Relaxed surfaces of Ge3Al4O12 (C2/m)

Miller indices refer to the conventional cell with roughly a = 13.4 Å, b = 2.9 Å, c = 9.9 Å, beta = 107.0°. A slab's termination, or an adsorbate's site, needn't be the most stable one. Unless it was free, the lattice is the bulk crystal's, which may come from another functional.

A (20-1) slab (8 Al, 6 Ge and 24 O atoms), relaxed in r2SCAN:
38
Lattice="2.8884 0 0 1.4442 10.1699 0 0 0 29.0235" pbc="T T F"
O 2.888 2.685 6.81
Ge 1.444 2.166 7.767
O 2.888 1.007 8.525
O 1.444 3.237 9.249
Al 2.888 0.21 10.108
O 2.888 9.462 10.312
Al 2.888 3.339 10.408
O 1.444 7.08 10.362
O 2.888 1.666 11.221
Ge 2.888 7.711 11.263
O 1.444 3.861 11.546
O 1.444 8.443 12.361
O 2.888 6.133 12.451
Al 1.444 2.007 12.607
Al 1.444 5.241 12.727
O 1.444 0.312 13.227
O 2.888 2.626 13.519
Ge 1.444 9.464 13.9
O 1.444 4.633 14.382
O 2.888 8.428 14.641
Ge 2.888 3.597 15.123
O 2.888 0.265 15.504
O 1.444 2.579 15.797
Al 2.888 7.82 16.297
Al 1.444 0.884 16.416
O 1.444 6.928 16.573
O 2.888 4.617 16.662
O 2.888 9.2 17.478
O 2.888 1.225 17.802
Ge 1.444 5.35 17.761
Al 1.444 9.721 18.615
O 1.444 3.599 18.711
O 2.888 5.981 18.662
Al 2.888 2.681 18.916
O 2.888 9.824 19.774
O 2.888 1.883 20.499
Ge 1.444 0.725 21.257
O 2.888 0.205 22.213

A (20-1) slab with H added as an adsorbate (16 Al, 12 Ge, 1 H and 48 O atoms, net moment 0.3 μB), relaxed in r2SCAN with the first 64 atoms held:
77
Lattice="5.7767 0 0 1.4442 10.1699 0 0 0 29.0235" pbc="T T F"
O 2.888 2.685 5.56
O 5.777 2.685 5.56
Ge 1.444 2.166 6.517
Ge 4.333 2.166 6.517
O 2.888 1.007 7.275
O 5.777 1.007 7.275
O 1.444 3.237 7.999
O 4.333 3.237 7.999
Al 2.888 0.21 8.858
Al 5.777 0.21 8.858
O 1.444 7.08 9.112
O 4.333 7.08 9.112
O 2.888 9.462 9.062
O 5.777 9.462 9.062
Al 2.888 3.339 9.158
Al 5.777 3.339 9.158
O 2.888 1.666 9.971
O 5.777 1.666 9.971
Ge 2.888 7.711 10.013
Ge 5.777 7.711 10.013
O 1.444 3.861 10.296
O 4.333 3.861 10.296
O 1.444 8.443 11.111
O 4.333 8.443 11.111
O 2.888 6.133 11.201
O 5.777 6.133 11.201
Al 1.444 2.007 11.357
Al 4.333 2.007 11.357
Al 1.444 5.241 11.477
Al 4.333 5.241 11.477
O 1.444 0.312 11.977
O 4.333 0.312 11.977
O 2.888 2.626 12.269
O 5.777 2.626 12.269
Ge 1.444 9.464 12.65
Ge 4.333 9.464 12.65
O 1.444 4.633 13.132
O 4.333 4.633 13.132
O 2.888 8.428 13.391
O 5.777 8.428 13.391
Ge 2.888 3.597 13.873
Ge 5.777 3.597 13.873
O 2.888 0.265 14.254
O 5.777 0.265 14.254
O 1.444 2.579 14.547
O 4.333 2.579 14.547
Al 2.888 7.82 15.047
Al 5.777 7.82 15.047
Al 1.444 0.884 15.166
Al 4.333 0.884 15.166
O 1.444 6.928 15.323
O 4.333 6.928 15.323
O 2.888 4.617 15.412
O 5.777 4.617 15.412
O 2.888 9.2 16.228
O 5.777 9.2 16.228
Ge 1.444 5.35 16.511
Ge 4.333 5.35 16.511
O 2.888 1.225 16.552
O 5.777 1.225 16.552
O 2.888 5.981 17.412
O 5.777 5.981 17.412
O 1.444 3.599 17.461
O 4.333 3.599 17.461
Al 1.442 9.717 17.369
Al 4.357 9.723 17.374
Al 5.784 2.685 17.629
Al 2.877 2.67 17.692
O 2.904 9.772 18.507
O 5.796 9.883 18.55
O 5.872 1.906 19.21
O 2.754 1.876 19.293
Ge 1.437 0.752 19.901
Ge 4.467 0.843 20.103
O 0.153 0.135 20.96
O 2.78 0.059 20.985
H 4.042 9.39 21.432

A (20-1) slab (16 Al, 12 Ge and 48 O atoms), relaxed in HSE06+D4 with the first 64 atoms held:
76
Lattice="5.7767 0 0 1.4442 10.1699 0 0 0 29.0235" pbc="T T F"
O 2.888 2.685 5.56
O 5.777 2.685 5.56
Ge 1.444 2.166 6.517
Ge 4.333 2.166 6.517
O 2.888 1.007 7.275
O 5.777 1.007 7.275
O 1.444 3.237 7.999
O 4.333 3.237 7.999
Al 2.888 0.21 8.858
Al 5.777 0.21 8.858
O 1.444 7.08 9.112
O 4.333 7.08 9.112
O 2.888 9.462 9.062
O 5.777 9.462 9.062
Al 2.888 3.339 9.158
Al 5.777 3.339 9.158
O 2.888 1.666 9.971
O 5.777 1.666 9.971
Ge 2.888 7.711 10.013
Ge 5.777 7.711 10.013
O 1.444 3.861 10.296
O 4.333 3.861 10.296
O 1.444 8.443 11.111
O 4.333 8.443 11.111
O 2.888 6.133 11.201
O 5.777 6.133 11.201
Al 1.444 2.007 11.357
Al 4.333 2.007 11.357
Al 1.444 5.241 11.477
Al 4.333 5.241 11.477
O 1.444 0.312 11.977
O 4.333 0.312 11.977
O 2.888 2.626 12.269
O 5.777 2.626 12.269
Ge 1.444 9.464 12.65
Ge 4.333 9.464 12.65
O 1.444 4.633 13.132
O 4.333 4.633 13.132
O 2.888 8.428 13.391
O 5.777 8.428 13.391
Ge 2.888 3.597 13.873
Ge 5.777 3.597 13.873
O 2.888 0.265 14.254
O 5.777 0.265 14.254
O 1.444 2.579 14.547
O 4.333 2.579 14.547
Al 2.888 7.82 15.047
Al 5.777 7.82 15.047
Al 1.444 0.884 15.166
Al 4.333 0.884 15.166
O 1.444 6.928 15.323
O 4.333 6.928 15.323
O 2.888 4.617 15.412
O 5.777 4.617 15.412
O 2.888 9.2 16.228
O 5.777 9.2 16.228
Ge 1.444 5.35 16.511
Ge 4.333 5.35 16.511
O 2.888 1.225 16.552
O 5.777 1.225 16.552
O 2.888 5.981 17.412
O 5.777 5.981 17.412
O 1.444 3.599 17.461
O 4.333 3.599 17.461
Al 1.444 9.727 17.353
Al 4.333 9.727 17.353
Al 2.888 2.683 17.655
Al 5.777 2.683 17.655
O 2.888 9.826 18.507
O 5.777 9.826 18.507
O 2.888 1.877 19.228
O 5.777 1.877 19.228
Ge 1.444 0.723 19.98
Ge 4.333 0.723 19.98
O 2.888 0.214 20.931
O 5.777 0.214 20.931

A (20-1) slab with H added as an adsorbate (16 Al, 12 Ge, 1 H and 48 O atoms, net moment 1 μB), relaxed in HSE06+D4 with the first 64 atoms held:
77
Lattice="5.7767 0 0 1.4442 10.1699 0 0 0 29.0235" pbc="T T F"
O 2.888 2.685 5.56
O 5.777 2.685 5.56
Ge 1.444 2.166 6.517
Ge 4.333 2.166 6.517
O 2.888 1.007 7.275
O 5.777 1.007 7.275
O 1.444 3.237 7.999
O 4.333 3.237 7.999
Al 2.888 0.21 8.858
Al 5.777 0.21 8.858
O 1.444 7.08 9.112
O 4.333 7.08 9.112
O 2.888 9.462 9.062
O 5.777 9.462 9.062
Al 2.888 3.339 9.158
Al 5.777 3.339 9.158
O 2.888 1.666 9.971
O 5.777 1.666 9.971
Ge 2.888 7.711 10.013
Ge 5.777 7.711 10.013
O 1.444 3.861 10.296
O 4.333 3.861 10.296
O 1.444 8.443 11.111
O 4.333 8.443 11.111
O 2.888 6.133 11.201
O 5.777 6.133 11.201
Al 1.444 2.007 11.357
Al 4.333 2.007 11.357
Al 1.444 5.241 11.477
Al 4.333 5.241 11.477
O 1.444 0.312 11.977
O 4.333 0.312 11.977
O 2.888 2.626 12.269
O 5.777 2.626 12.269
Ge 1.444 9.464 12.65
Ge 4.333 9.464 12.65
O 1.444 4.633 13.132
O 4.333 4.633 13.132
O 2.888 8.428 13.391
O 5.777 8.428 13.391
Ge 2.888 3.597 13.873
Ge 5.777 3.597 13.873
O 2.888 0.265 14.254
O 5.777 0.265 14.254
O 1.444 2.579 14.547
O 4.333 2.579 14.547
Al 2.888 7.82 15.047
Al 5.777 7.82 15.047
Al 1.444 0.884 15.166
Al 4.333 0.884 15.166
O 1.444 6.928 15.323
O 4.333 6.928 15.323
O 2.888 4.617 15.412
O 5.777 4.617 15.412
O 2.888 9.2 16.228
O 5.777 9.2 16.228
Ge 1.444 5.35 16.511
Ge 4.333 5.35 16.511
O 2.888 1.225 16.552
O 5.777 1.225 16.552
O 2.888 5.981 17.412
O 5.777 5.981 17.412
O 1.444 3.599 17.461
O 4.333 3.599 17.461
Al 1.441 9.725 17.359
Al 4.361 9.732 17.364
Al 5.783 2.686 17.617
Al 2.877 2.672 17.681
O 2.908 9.763 18.484
O 5.798 9.905 18.537
O 5.876 1.89 19.179
O 2.751 1.865 19.26
Ge 1.449 0.739 19.864
Ge 4.484 0.855 20.088
O 2.796 0.023 20.924
O 0.163 0.118 20.909
H 4.05 9.355 21.358
